Relaxed structures: Cmcm TiSi2(010) on Pm-3m Ca3SnO(110)

8 cells of TiSi2(010) on 3 of Ca3SnO(110), with [100] along [1-10]; the film is strained by +1.2% and −3.5% in the plane and +1.1% along its normal. The learned potential PET-MAD placed the film on the substrate, for up to three pairs of terminations. DFT then relaxed up to 6 Å on each side of the interface, with the rest of the substrate held and the rest of the film rigid, and the same atoms of each slab alone.

The interface (63 Ca, 21 O, 64 Si, 21 Sn and 32 Ti atoms), relaxed in r2SCAN+rVV10:
201
Lattice="0 6.8006 0 -14.4263 0 0 0 0 50.4" pbc="T T F"
Ca -12.029 5.445 6.584
Ca -7.22 5.445 6.584
Ca -2.411 5.445 6.584
Ca -9.621 3.309 7.893
Ca -4.812 3.309 7.893
Ca -0.003 3.309 7.893
O -12.028 3.603 7.938
O -7.22 3.603 7.938
O -2.411 3.603 7.938
Sn -9.621 6.731 7.989
Sn -4.813 6.731 7.989
Sn -0.004 6.731 7.989
Ca -12.023 1.62 9.426
Ca -7.214 1.62 9.426
Ca -2.405 1.62 9.426
Ca -12.023 5.021 9.768
Ca -7.214 5.021 9.768
Ca -2.405 5.021 9.768
Ca -9.619 0.031 11.331
Ca -4.81 0.031 11.331
Ca -0.001 0.031 11.331
Sn -9.62 3.364 11.348
Sn -4.811 3.364 11.348
Sn -0.003 3.364 11.348
O -12.025 6.799 11.361
O -7.216 6.799 11.361
O -2.408 6.799 11.361
Ca -12.022 1.7 13.019
Ca -7.213 1.7 13.019
Ca -2.404 1.7 13.019
Ca -12.022 5.101 13.019
Ca -7.213 5.101 13.019
Ca -2.404 5.101 13.019
Sn -9.618 0 14.719
Sn -4.809 0 14.719
Sn 0 0 14.719
O -12.022 3.4 14.719
Ca -9.618 3.4 14.719
O -7.213 3.4 14.719
Ca -4.809 3.4 14.719
O -2.404 3.4 14.719
Ca 0 3.4 14.719
Ca -12.022 1.7 16.42
Ca -7.213 1.7 16.42
Ca -2.404 1.7 16.42
Ca -12.022 5.101 16.42
Ca -7.213 5.101 16.42
Ca -2.404 5.101 16.42
O -12.022 0 18.12
Ca -9.618 0 18.12
O -7.213 0 18.12
Ca -4.809 0 18.12
O -2.404 0 18.12
Ca 0 0 18.12
Sn -9.618 3.4 18.12
Sn -4.809 3.4 18.12
Sn 0 3.4 18.12
Ca -12.022 1.7 19.82
Ca -7.213 1.7 19.82
Ca -2.404 1.7 19.82
Ca -12.022 5.101 19.82
Ca -7.213 5.101 19.82
Ca -2.404 5.101 19.82
Sn -9.618 0 21.52
Sn -4.809 0 21.52
Sn 0 0 21.52
O -12.022 3.4 21.52
Ca -9.618 3.4 21.52
O -7.213 3.4 21.52
Ca -4.809 3.4 21.52
O -2.404 3.4 21.52
Ca 0 3.4 21.52
Ca -12.022 1.7 23.22
Ca -7.213 1.7 23.22
Ca -2.404 1.7 23.22
Ca -12.022 5.101 23.22
Ca -7.213 5.101 23.22
Ca -2.404 5.101 23.22
Sn -4.815 3.379 24.837
Ca -14.414 0.013 24.925
Ca -4.82 0.006 24.861
Sn -9.592 3.369 24.879
Sn -0.011 3.364 24.887
O -12.028 6.77 24.895
O -7.239 6.799 24.888
O -2.392 6.795 24.888
Ca -9.637 0.041 24.952
Ca -11.993 4.926 26.495
Ca -7.185 4.989 26.503
Ca -2.431 4.975 26.548
Ca -2.49 1.686 26.671
Ca -7.168 1.706 26.757
Ca -12.085 1.67 26.886
O -11.69 3.441 28.144
Sn -4.864 6.738 28.068
O -7.18 3.545 28.224
O -2.571 3.462 28.174
Sn -14.413 6.632 28.3
Sn -9.711 6.692 28.321
Ca -9.478 3.153 28.654
Ca -4.804 3.167 28.79
Ca -0.718 2.916 29.208
Ca -12.119 4.968 29.613
Ca -7.169 5.463 29.632
Ca -2.588 5.735 29.719
Si -10.079 6.616 31.073
Si -14.12 6.672 31.075
Si -2.981 3.2 31.561
Si -6.682 3.187 31.805
Si -10.303 3.207 31.953
Si -13.815 3.193 32.059
Si -6.643 6.601 32.276
Ti -12.057 1.42 32.396
Ti -8.486 1.487 32.445
Ti -4.83 1.519 32.434
Si -3.051 6.587 32.4
Ti -1.25 1.502 32.485
Ti -4.84 4.847 32.461
Ti -12.061 4.935 32.522
Ti -8.478 4.869 32.5
Ti -1.23 4.857 32.517
Si -13.855 1.474 34.396
Si -10.27 1.477 34.383
Si -6.66 1.491 34.417
Si -3.041 1.5 34.444
Si -12.062 3.175 34.443
Si -4.848 3.183 34.441
Si -13.86 4.894 34.428
Si -10.266 4.888 34.419
Si -6.655 4.877 34.42
Si -3.041 4.868 34.445
Si -8.467 3.179 34.454
Si -1.232 3.182 34.47
Si -12.063 6.597 34.46
Si -8.465 6.588 34.475
Si -4.853 6.588 34.492
Si -1.23 6.587 34.489
Ti -13.864 3.182 36.441
Ti -10.26 3.182 36.442
Ti -6.648 3.183 36.445
Ti -3.051 3.184 36.467
Ti -13.857 6.59 36.469
Ti -10.264 6.589 36.459
Ti -6.658 6.589 36.45
Ti -3.046 6.587 36.456
Si -12.063 1.485 37.068
Si -8.456 1.485 37.068
Si -4.85 1.485 37.068
Si -1.243 1.485 37.068
Si -12.063 4.886 37.068
Si -8.456 4.886 37.068
Si -4.85 4.886 37.068
Si -1.243 4.886 37.068
Si -13.866 1.483 38.629
Si -10.26 1.483 38.629
Si -6.653 1.483 38.629
Si -3.047 1.483 38.629
Si -13.866 4.884 38.629
Si -10.26 4.884 38.629
Si -6.653 4.884 38.629
Si -3.047 4.884 38.629
Ti -12.062 3.183 39.233
Ti -8.456 3.183 39.233
Ti -4.849 3.183 39.233
Ti -1.242 3.183 39.233
Ti -12.062 6.583 39.233
Ti -8.456 6.583 39.233
Ti -4.849 6.583 39.233
Ti -1.242 6.583 39.233
Si -13.864 3.188 41.217
Si -10.258 3.188 41.217
Si -6.651 3.188 41.217
Si -3.045 3.188 41.217
Si -13.864 6.588 41.217
Si -10.258 6.588 41.217
Si -6.651 6.588 41.217
Si -3.045 6.588 41.217
Si -12.06 1.485 41.272
Si -8.454 1.485 41.272
Si -4.847 1.485 41.272
Si -1.24 1.485 41.272
Si -12.06 4.885 41.272
Si -8.454 4.885 41.272
Si -4.847 4.885 41.272
Si -1.24 4.885 41.272
Ti -13.865 1.486 43.211
Ti -10.258 1.486 43.211
Ti -6.652 1.486 43.211
Ti -3.045 1.486 43.211
Ti -13.865 4.886 43.211
Ti -10.258 4.886 43.211
Ti -6.652 4.886 43.211
Ti -3.045 4.886 43.211
Si -12.061 3.186 43.84
Si -8.454 3.186 43.84
Si -4.848 3.186 43.84
Si -1.241 3.186 43.84
Si -12.061 6.586 43.84
Si -8.454 6.586 43.84
Si -4.848 6.586 43.84
Si -1.241 6.586 43.84

The strained slab of Cmcm TiSi2(010) alone (64 Si and 32 Ti atoms), relaxed in r2SCAN+rVV10:
96
Lattice="0 6.8006 0 -14.4263 0 0 0 0 25.6" pbc="T T F"
Si -13.877 3.166 6.913
Si -10.27 3.166 6.914
Si -6.663 3.166 6.913
Si -3.057 3.166 6.913
Si -13.877 6.567 6.913
Si -10.27 6.567 6.914
Si -6.663 6.567 6.913
Si -3.057 6.567 6.913
Ti -12.073 1.466 7.428
Ti -8.467 1.466 7.428
Ti -4.86 1.466 7.428
Ti -1.254 1.466 7.428
Ti -12.073 4.867 7.428
Ti -8.467 4.867 7.428
Ti -4.86 4.867 7.428
Ti -1.254 4.867 7.428
Si -13.877 1.466 9.38
Si -10.27 1.466 9.38
Si -6.663 1.466 9.38
Si -3.057 1.466 9.38
Si -12.073 3.166 9.429
Si -8.467 3.166 9.429
Si -4.86 3.166 9.429
Si -1.254 3.166 9.429
Si -13.877 4.867 9.38
Si -10.27 4.867 9.38
Si -6.664 4.867 9.38
Si -3.057 4.867 9.38
Si -12.073 6.567 9.429
Si -8.467 6.567 9.429
Si -4.86 6.567 9.429
Si -1.254 6.567 9.429
Ti -13.877 3.167 11.397
Ti -10.27 3.167 11.397
Ti -6.664 3.167 11.397
Ti -3.057 3.167 11.397
Ti -13.877 6.567 11.397
Ti -10.27 6.567 11.397
Ti -6.664 6.567 11.397
Ti -3.057 6.567 11.397
Si -12.074 1.467 12.024
Si -8.467 1.467 12.024
Si -4.86 1.467 12.024
Si -1.254 1.467 12.024
Si -12.074 4.867 12.024
Si -8.467 4.867 12.024
Si -4.86 4.867 12.024
Si -1.254 4.867 12.024
Si -13.877 1.465 13.584
Si -10.271 1.465 13.584
Si -6.664 1.465 13.584
Si -3.057 1.465 13.584
Si -13.877 4.865 13.584
Si -10.271 4.865 13.584
Si -6.664 4.865 13.584
Si -3.057 4.865 13.584
Ti -12.073 3.164 14.188
Ti -8.466 3.164 14.188
Ti -4.86 3.164 14.188
Ti -1.253 3.164 14.188
Ti -12.073 6.565 14.188
Ti -8.466 6.565 14.188
Ti -4.86 6.565 14.188
Ti -1.253 6.565 14.188
Si -12.071 1.467 16.227
Si -8.464 1.467 16.227
Si -4.858 1.467 16.227
Si -1.251 1.467 16.227
Si -13.875 3.17 16.173
Si -10.268 3.17 16.173
Si -6.662 3.17 16.173
Si -3.055 3.17 16.173
Si -12.071 4.867 16.227
Si -8.464 4.867 16.227
Si -4.858 4.867 16.227
Si -1.251 4.867 16.227
Si -13.875 6.57 16.173
Si -10.268 6.57 16.173
Si -6.662 6.57 16.173
Si -3.055 6.57 16.173
Ti -13.876 1.468 18.167
Ti -10.269 1.468 18.167
Ti -6.662 1.468 18.167
Ti -3.056 1.468 18.167
Ti -13.876 4.868 18.167
Ti -10.269 4.868 18.167
Ti -6.662 4.868 18.167
Ti -3.056 4.868 18.167
Si -12.072 3.168 18.795
Si -8.465 3.168 18.795
Si -4.859 3.168 18.795
Si -1.252 3.168 18.795
Si -12.072 6.568 18.795
Si -8.465 6.568 18.795
Si -4.859 6.568 18.795
Si -1.252 6.568 18.795

The interface (63 Ca, 21 O, 64 Si, 21 Sn and 32 Ti atoms), relaxed in r2SCAN+rVV10:
201
Lattice="0 6.8006 0 -14.4263 0 0 0 0 50.4" pbc="T T F"
Ca -12.029 5.445 6.796
Ca -7.22 5.445 6.796
Ca -2.411 5.445 6.796
Ca -9.621 3.309 8.106
Ca -4.812 3.309 8.106
Ca -0.003 3.309 8.106
O -12.028 3.603 8.15
O -7.22 3.603 8.15
O -2.411 3.603 8.15
Sn -9.621 6.731 8.202
Sn -4.813 6.731 8.202
Sn -0.004 6.731 8.202
Ca -12.023 1.62 9.638
Ca -7.214 1.62 9.638
Ca -2.405 1.62 9.638
Ca -12.023 5.021 9.98
Ca -7.214 5.021 9.98
Ca -2.405 5.021 9.98
Ca -9.619 0.031 11.543
Ca -4.81 0.031 11.543
Ca -0.001 0.031 11.543
Sn -9.62 3.364 11.56
Sn -4.811 3.364 11.56
Sn -0.003 3.364 11.56
O -12.025 6.799 11.573
O -7.216 6.799 11.573
O -2.408 6.799 11.573
Ca -12.022 1.7 13.232
Ca -7.213 1.7 13.232
Ca -2.404 1.7 13.232
Ca -12.022 5.101 13.232
Ca -7.213 5.101 13.232
Ca -2.404 5.101 13.232
Sn -9.618 0 14.932
Sn -4.809 0 14.932
Sn 0 0 14.932
O -12.022 3.4 14.932
Ca -9.618 3.4 14.932
O -7.213 3.4 14.932
Ca -4.809 3.4 14.932
O -2.404 3.4 14.932
Ca 0 3.4 14.932
Ca -12.022 1.7 16.632
Ca -7.213 1.7 16.632
Ca -2.404 1.7 16.632
Ca -12.022 5.101 16.632
Ca -7.213 5.101 16.632
Ca -2.404 5.101 16.632
O -12.022 0 18.332
Ca -9.618 0 18.332
O -7.213 0 18.332
Ca -4.809 0 18.332
O -2.404 0 18.332
Ca 0 0 18.332
Sn -9.618 3.4 18.332
Sn -4.809 3.4 18.332
Sn 0 3.4 18.332
Ca -12.022 1.7 20.032
Ca -7.213 1.7 20.032
Ca -2.404 1.7 20.032
Ca -12.022 5.101 20.032
Ca -7.213 5.101 20.032
Ca -2.404 5.101 20.032
Sn -9.618 0 21.733
Sn -4.809 0 21.733
Sn 0 0 21.733
O -12.022 3.4 21.733
Ca -9.618 3.4 21.733
O -7.213 3.4 21.733
Ca -4.809 3.4 21.733
O -2.404 3.4 21.733
Ca 0 3.4 21.733
Ca -12.022 1.7 23.433
Ca -7.213 1.7 23.433
Ca -2.404 1.7 23.433
Ca -12.022 5.101 23.433
Ca -7.213 5.101 23.433
Ca -2.404 5.101 23.433
Ca -14.408 0.029 25.12
Ca -9.617 0.013 25.111
Ca -4.827 0.029 25.12
Sn -14.416 3.363 25.089
Sn -9.617 3.353 25.124
Sn -4.819 3.363 25.089
O -11.999 6.787 25.108
O -7.236 6.787 25.108
O -2.405 6.795 25.062
Ca -2.405 4.985 26.646
Ca -12.01 4.976 26.692
Ca -7.225 4.975 26.693
Ca -2.405 1.646 26.901
Ca -11.985 1.66 27.044
Ca -7.25 1.66 27.045
O -2.404 3.49 28.327
O -12.051 3.529 28.385
O -7.183 3.529 28.386
Sn -4.717 6.744 28.395
Sn -0.091 6.744 28.394
Ca -4.748 3.148 28.619
Ca -0.06 3.148 28.617
Sn -9.617 6.749 28.582
Ca -9.618 3.289 28.947
Ca -12.338 5.307 29.824
Ca -6.897 5.306 29.824
Ca -2.404 5.295 29.76
Si -9.618 5.737 31.092
Si -13.085 2.403 31.529
Si -6.148 2.404 31.534
Ti -4.337 0.681 32
Ti -0.469 0.681 32
Ti -11.312 0.625 32.225
Ti -7.922 0.625 32.225
Ti -4.319 4.064 32.227
Ti -0.487 4.064 32.228
Ti -11.3 4.113 32.361
Ti -7.935 4.114 32.361
Si -2.404 2.356 32.609
Si -2.403 5.802 32.577
Si -13.152 5.792 32.807
Si -6.081 5.792 32.806
Si -9.617 2.336 32.891
Si -4.362 2.325 34.035
Si -0.446 2.325 34.036
Si -11.575 2.34 34.178
Si -7.659 2.34 34.178
Si -4.171 5.782 34.227
Si -0.636 5.782 34.228
Si -11.31 5.782 34.283
Si -7.923 5.782 34.283
Ti -2.404 0.701 34.894
Ti -2.404 4.014 34.877
Ti -13.228 0.608 34.989
Ti -6.005 0.608 34.989
Ti -9.617 0.732 35.014
Ti -9.617 3.983 34.995
Ti -13.228 4.11 34.969
Ti -6.005 4.11 34.968
Si -11.42 0.662 36.927
Si -7.813 0.662 36.927
Si -4.203 0.662 36.905
Si -0.604 0.662 36.905
Si -2.404 2.357 36.937
Si -11.423 4.056 36.916
Si -7.81 4.056 36.916
Si -4.2 4.055 36.889
Si -0.607 4.055 36.889
Si -2.404 5.76 36.934
Si -13.228 2.357 36.967
Si -9.617 2.358 37.005
Si -6.005 2.357 36.967
Si -13.226 5.759 36.982
Si -9.617 5.759 36.971
Si -6.008 5.759 36.982
Ti -11.42 2.359 38.935
Ti -7.813 2.359 38.935
Ti -4.207 2.359 38.935
Ti -0.6 2.359 38.935
Ti -11.42 5.759 38.935
Ti -7.813 5.759 38.935
Ti -4.207 5.759 38.935
Ti -0.6 5.759 38.935
Si -13.224 0.659 39.581
Si -9.618 0.659 39.581
Si -6.011 0.659 39.581
Si -2.405 0.659 39.581
Si -13.224 4.059 39.581
Si -9.618 4.059 39.581
Si -6.011 4.059 39.581
Si -2.405 4.059 39.581
Si -11.424 0.657 41.163
Si -7.817 0.657 41.163
Si -4.211 0.657 41.163
Si -0.604 0.657 41.163
Si -11.424 4.058 41.163
Si -7.817 4.058 41.163
Si -4.211 4.058 41.163
Si -0.604 4.058 41.163
Ti -13.226 2.356 41.712
Ti -9.62 2.356 41.712
Ti -6.013 2.356 41.712
Ti -2.407 2.356 41.712
Ti -13.226 5.757 41.712
Ti -9.62 5.757 41.712
Ti -6.013 5.757 41.712
Ti -2.407 5.757 41.712
Si -11.425 2.356 43.731
Si -7.818 2.356 43.731
Si -4.212 2.356 43.731
Si -0.605 2.356 43.731
Si -11.425 5.756 43.731
Si -7.818 5.756 43.731
Si -4.212 5.756 43.731
Si -0.605 5.756 43.731
Si -13.226 0.659 43.762
Si -9.62 0.659 43.762
Si -6.013 0.659 43.762
Si -2.407 0.659 43.762
Si -13.226 4.059 43.762
Si -9.62 4.059 43.762
Si -6.013 4.059 43.762
Si -2.407 4.059 43.762

The strained slab of Cmcm TiSi2(010) alone (64 Si and 32 Ti atoms), relaxed in r2SCAN+rVV10:
96
Lattice="0 6.8006 0 -14.4263 0 0 0 0 25.6" pbc="T T F"
Ti -11.421 0.608 7.053
Ti -7.815 0.607 7.053
Ti -4.208 0.608 7.053
Ti -0.602 0.607 7.054
Si -13.225 2.307 7.149
Si -6.011 2.308 7.146
Ti -11.421 4.008 7.053
Ti -7.814 4.008 7.053
Ti -4.208 4.008 7.054
Ti -0.602 4.008 7.054
Si -9.618 5.708 7.141
Si -2.405 5.708 7.144
Si -9.618 2.308 7.378
Si -2.405 2.307 7.379
Si -13.224 5.708 7.377
Si -6.011 5.708 7.378
Si -11.458 2.308 8.995
Si -7.777 2.308 8.995
Si -4.246 2.308 8.995
Si -0.564 2.308 8.996
Si -11.383 5.708 8.994
Si -7.853 5.708 8.994
Si -4.17 5.708 8.994
Si -0.639 5.708 8.994
Ti -13.224 0.588 9.723
Ti -9.617 0.627 9.723
Ti -6.011 0.588 9.723
Ti -2.404 0.627 9.722
Ti -13.224 4.027 9.722
Ti -9.617 3.988 9.723
Ti -6.011 4.027 9.722
Ti -2.404 3.988 9.723
Si -11.421 0.607 11.677
Si -7.814 0.607 11.677
Si -4.207 0.607 11.677
Si -0.601 0.607 11.676
Si -13.224 2.307 11.736
Si -9.617 2.308 11.74
Si -6.011 2.307 11.736
Si -2.404 2.308 11.739
Si -11.421 4.008 11.676
Si -7.814 4.008 11.677
Si -4.208 4.008 11.676
Si -0.601 4.008 11.677
Si -13.224 5.708 11.74
Si -9.617 5.708 11.735
Si -6.011 5.708 11.739
Si -2.404 5.708 11.736
Ti -11.42 2.308 13.693
Ti -7.814 2.308 13.693
Ti -4.207 2.308 13.693
Ti -0.601 2.308 13.693
Ti -11.42 5.708 13.693
Ti -7.814 5.708 13.693
Ti -4.207 5.708 13.693
Ti -0.601 5.708 13.693
Si -13.225 0.607 14.339
Si -9.618 0.607 14.339
Si -6.011 0.607 14.339
Si -2.405 0.607 14.339
Si -13.225 4.008 14.339
Si -9.618 4.008 14.339
Si -6.011 4.008 14.339
Si -2.405 4.008 14.339
Si -11.424 0.606 15.921
Si -7.818 0.606 15.921
Si -4.211 0.606 15.921
Si -0.604 0.606 15.921
Si -11.424 4.006 15.921
Si -7.818 4.006 15.921
Si -4.211 4.006 15.921
Si -0.604 4.006 15.921
Ti -13.227 2.305 16.47
Ti -9.62 2.305 16.47
Ti -6.014 2.305 16.47
Ti -2.407 2.305 16.47
Ti -13.227 5.705 16.47
Ti -9.62 5.705 16.47
Ti -6.014 5.705 16.47
Ti -2.407 5.705 16.47
Si -13.227 0.608 18.52
Si -9.62 0.608 18.52
Si -6.014 0.608 18.52
Si -2.407 0.608 18.52
Si -11.425 2.305 18.489
Si -7.819 2.305 18.489
Si -4.212 2.305 18.489
Si -0.605 2.305 18.489
Si -13.227 4.008 18.52
Si -9.62 4.008 18.52
Si -6.014 4.008 18.52
Si -2.407 4.008 18.52
Si -11.425 5.705 18.489
Si -7.819 5.705 18.489
Si -4.212 5.705 18.489
Si -0.605 5.705 18.489

The interface (63 Ca, 21 O, 64 Si, 21 Sn and 32 Ti atoms), relaxed in r2SCAN+rVV10:
201
Lattice="0 6.8006 0 -14.4263 0 0 0 0 50.4" pbc="T T F"
Ca -12.029 5.445 6.741
Ca -7.22 5.445 6.741
Ca -2.411 5.445 6.741
Ca -9.621 3.309 8.05
Ca -4.812 3.309 8.05
Ca -0.003 3.309 8.05
O -12.028 3.603 8.094
O -7.22 3.603 8.094
O -2.411 3.603 8.094
Sn -9.621 6.731 8.146
Sn -4.813 6.731 8.146
Sn -0.004 6.731 8.146
Ca -12.023 1.62 9.582
Ca -7.214 1.62 9.582
Ca -2.405 1.62 9.582
Ca -12.023 5.021 9.925
Ca -7.214 5.021 9.925
Ca -2.405 5.021 9.925
Ca -9.619 0.031 11.488
Ca -4.81 0.031 11.488
Ca -0.001 0.031 11.488
Sn -9.62 3.364 11.505
Sn -4.811 3.364 11.505
Sn -0.003 3.364 11.505
O -12.025 6.799 11.518
O -7.216 6.799 11.518
O -2.408 6.799 11.518
Ca -12.022 1.7 13.176
Ca -7.213 1.7 13.176
Ca -2.404 1.7 13.176
Ca -12.022 5.101 13.176
Ca -7.213 5.101 13.176
Ca -2.404 5.101 13.176
Sn -9.618 0 14.876
Sn -4.809 0 14.876
Sn 0 0 14.876
O -12.022 3.4 14.876
Ca -9.618 3.4 14.876
O -7.213 3.4 14.876
Ca -4.809 3.4 14.876
O -2.404 3.4 14.876
Ca 0 3.4 14.876
Ca -12.022 1.7 16.576
Ca -7.213 1.7 16.576
Ca -2.404 1.7 16.576
Ca -12.022 5.101 16.576
Ca -7.213 5.101 16.576
Ca -2.404 5.101 16.576
O -12.022 0 18.277
Ca -9.618 0 18.277
O -7.213 0 18.277
Ca -4.809 0 18.277
O -2.404 0 18.277
Ca 0 0 18.277
Sn -9.618 3.4 18.277
Sn -4.809 3.4 18.277
Sn 0 3.4 18.277
Ca -12.022 1.7 19.977
Ca -7.213 1.7 19.977
Ca -2.404 1.7 19.977
Ca -12.022 5.101 19.977
Ca -7.213 5.101 19.977
Ca -2.404 5.101 19.977
Sn -9.618 0 21.677
Sn -4.809 0 21.677
Sn 0 0 21.677
O -12.022 3.4 21.677
Ca -9.618 3.4 21.677
O -7.213 3.4 21.677
Ca -4.809 3.4 21.677
O -2.404 3.4 21.677
Ca 0 3.4 21.677
Ca -12.022 1.7 23.377
Ca -7.213 1.7 23.377
Ca -2.404 1.7 23.377
Ca -12.022 5.101 23.377
Ca -7.213 5.101 23.377
Ca -2.404 5.101 23.377
Ca -9.62 0.023 25.027
Ca -4.804 0.023 25.026
Sn -9.613 3.381 24.998
Sn -4.812 3.382 24.997
O -12.036 6.782 25.034
O -7.212 6.791 24.996
O -2.389 6.782 25.034
Ca 0.001 0.034 25.117
Sn 0 3.381 25.062
Ca -7.211 4.945 26.682
Ca -11.992 4.95 26.689
Ca -2.434 4.951 26.689
Ca -7.21 1.67 26.898
Ca -11.981 1.678 27.004
Ca -2.439 1.679 27.003
Sn -9.584 6.655 28.2
Sn -4.836 6.659 28.197
O -12.008 3.478 28.404
O -7.209 3.461 28.419
O -2.435 3.479 28.404
Sn -14.423 6.666 28.472
Ca -14.419 3.186 28.907
Ca -9.466 3.026 29.095
Ca -4.935 3.031 29.084
Ca -11.806 5.293 29.807
Ca -2.614 5.3 29.807
Ca -7.206 5.469 29.792
Si -14.417 0.274 31.216
Si -9.004 2.01 32.143
Si -5.398 2.01 32.141
Si -14.414 3.712 32.054
Si -9.059 5.368 32.146
Si -5.344 5.368 32.144
Si -12.695 1.907 32.184
Si -1.708 1.908 32.184
Si -10.851 3.651 32.2
Si -7.201 3.686 32.239
Si -3.551 3.651 32.201
Si -10.866 0.317 32.272
Si -7.201 0.303 32.292
Si -3.538 0.318 32.273
Si -12.787 5.569 32.419
Si -1.618 5.567 32.417
Ti -12.66 3.69 34.247
Ti -1.742 3.69 34.247
Ti -9.035 0.316 34.254
Ti -5.368 0.317 34.254
Ti -9.003 3.7 34.26
Ti -5.399 3.7 34.26
Ti -12.549 0.332 34.409
Ti -1.854 0.332 34.408
Si -14.414 1.964 34.812
Si -7.201 2.002 34.847
Si -10.816 5.386 34.847
Si -7.201 5.418 34.785
Si -3.586 5.386 34.847
Si -14.414 5.465 34.818
Si -10.803 2.037 34.864
Si -3.599 2.037 34.865
Si -12.621 2.015 36.448
Si -9.002 2.011 36.438
Si -5.4 2.011 36.438
Si -1.781 2.015 36.448
Si -12.618 5.405 36.436
Si -8.994 5.406 36.41
Si -5.408 5.406 36.41
Si -1.784 5.405 36.436
Ti -14.414 0.309 37.075
Ti -10.807 0.309 37.075
Ti -7.201 0.309 37.075
Ti -3.594 0.309 37.075
Ti -14.414 3.709 37.075
Ti -10.807 3.709 37.075
Ti -7.201 3.709 37.075
Ti -3.594 3.709 37.075
Si -12.611 0.309 39.056
Si -9.004 0.309 39.056
Si -5.397 0.309 39.056
Si -1.791 0.309 39.056
Si -14.415 2.01 39.077
Si -10.809 2.01 39.077
Si -7.202 2.01 39.077
Si -3.596 2.01 39.077
Si -12.611 3.71 39.056
Si -9.004 3.71 39.056
Si -5.397 3.71 39.056
Si -1.791 3.71 39.056
Si -14.415 5.41 39.077
Si -10.809 5.41 39.077
Si -7.202 5.41 39.077
Si -3.596 5.41 39.077
Ti -12.611 2.008 41.027
Ti -9.004 2.008 41.027
Ti -5.398 2.008 41.027
Ti -1.791 2.008 41.027
Ti -12.611 5.408 41.027
Ti -9.004 5.408 41.027
Ti -5.398 5.408 41.027
Ti -1.791 5.408 41.027
Si -14.415 0.307 41.728
Si -10.809 0.307 41.728
Si -7.202 0.307 41.728
Si -3.596 0.307 41.728
Si -14.415 3.708 41.728
Si -10.809 3.708 41.728
Si -7.202 3.708 41.728
Si -3.596 3.708 41.728
Si -12.615 0.307 43.444
Si -9.008 0.307 43.444
Si -5.402 0.307 43.444
Si -1.795 0.307 43.444
Si -12.615 3.707 43.444
Si -9.008 3.707 43.444
Si -5.402 3.707 43.444
Si -1.795 3.707 43.444
Ti -14.419 2.007 43.68
Ti -10.812 2.007 43.68
Ti -7.205 2.007 43.68
Ti -3.599 2.007 43.68
Ti -14.419 5.407 43.68
Ti -10.812 5.407 43.68
Ti -7.205 5.407 43.68
Ti -3.599 5.407 43.68

The strained slab of Cmcm TiSi2(010) alone (64 Si and 32 Ti atoms), relaxed in r2SCAN+rVV10:
96
Lattice="0 6.8006 0 -14.4263 0 0 0 0 25.6" pbc="T T F"
Si -12.608 1.998 6.972
Si -9.001 1.998 6.972
Si -5.394 1.998 6.972
Si -1.788 1.998 6.972
Si -12.608 5.398 6.972
Si -9.001 5.398 6.972
Si -5.394 5.398 6.972
Si -1.788 5.398 6.972
Si -14.411 0.298 7.091
Si -10.804 0.298 7.091
Si -7.198 0.297 7.091
Si -3.591 0.298 7.091
Si -14.411 3.698 7.091
Si -10.804 3.698 7.091
Si -7.198 3.698 7.091
Si -3.591 3.698 7.091
Ti -12.608 0.298 9.142
Ti -9.001 0.298 9.142
Ti -5.394 0.298 9.142
Ti -1.788 0.298 9.142
Ti -12.608 3.698 9.142
Ti -9.001 3.698 9.142
Ti -5.394 3.698 9.142
Ti -1.788 3.698 9.142
Si -14.411 1.998 9.642
Si -10.804 1.998 9.642
Si -7.198 1.998 9.642
Si -3.591 1.998 9.642
Si -14.411 5.398 9.642
Si -10.804 5.398 9.642
Si -7.198 5.398 9.642
Si -3.591 5.398 9.642
Si -12.608 1.998 11.261
Si -9.001 1.998 11.261
Si -5.394 1.998 11.261
Si -1.788 1.998 11.261
Si -12.608 5.398 11.261
Si -9.001 5.398 11.261
Si -5.394 5.398 11.261
Si -1.788 5.398 11.261
Ti -14.411 0.298 11.91
Ti -10.804 0.298 11.91
Ti -7.198 0.298 11.91
Ti -3.591 0.298 11.91
Ti -14.411 3.698 11.91
Ti -10.804 3.698 11.91
Ti -7.198 3.698 11.91
Ti -3.591 3.698 11.91
Si -12.607 0.299 13.892
Si -9.001 0.299 13.892
Si -5.394 0.299 13.892
Si -1.788 0.299 13.892
Si -14.412 1.999 13.913
Si -10.805 1.999 13.913
Si -7.199 1.999 13.913
Si -3.592 1.999 13.913
Si -12.607 3.699 13.892
Si -9.001 3.699 13.892
Si -5.394 3.699 13.892
Si -1.788 3.699 13.892
Si -14.412 5.399 13.913
Si -10.805 5.399 13.913
Si -7.199 5.399 13.913
Si -3.592 5.399 13.913
Ti -12.608 1.997 15.862
Ti -9.001 1.997 15.862
Ti -5.394 1.997 15.862
Ti -1.788 1.997 15.862
Ti -12.608 5.397 15.862
Ti -9.001 5.397 15.862
Ti -5.394 5.397 15.862
Ti -1.788 5.397 15.862
Si -14.412 0.297 16.564
Si -10.806 0.297 16.564
Si -7.199 0.297 16.564
Si -3.592 0.297 16.564
Si -14.412 3.697 16.564
Si -10.806 3.697 16.564
Si -7.199 3.697 16.564
Si -3.592 3.697 16.564
Si -12.612 0.296 18.279
Si -9.005 0.296 18.279
Si -5.399 0.296 18.279
Si -1.792 0.296 18.279
Si -12.612 3.696 18.279
Si -9.005 3.696 18.279
Si -5.399 3.696 18.279
Si -1.792 3.696 18.279
Ti -14.415 1.996 18.515
Ti -10.809 1.996 18.515
Ti -7.202 1.996 18.515
Ti -3.596 1.996 18.515
Ti -14.415 5.396 18.515
Ti -10.809 5.396 18.515
Ti -7.202 5.396 18.515
Ti -3.596 5.396 18.515
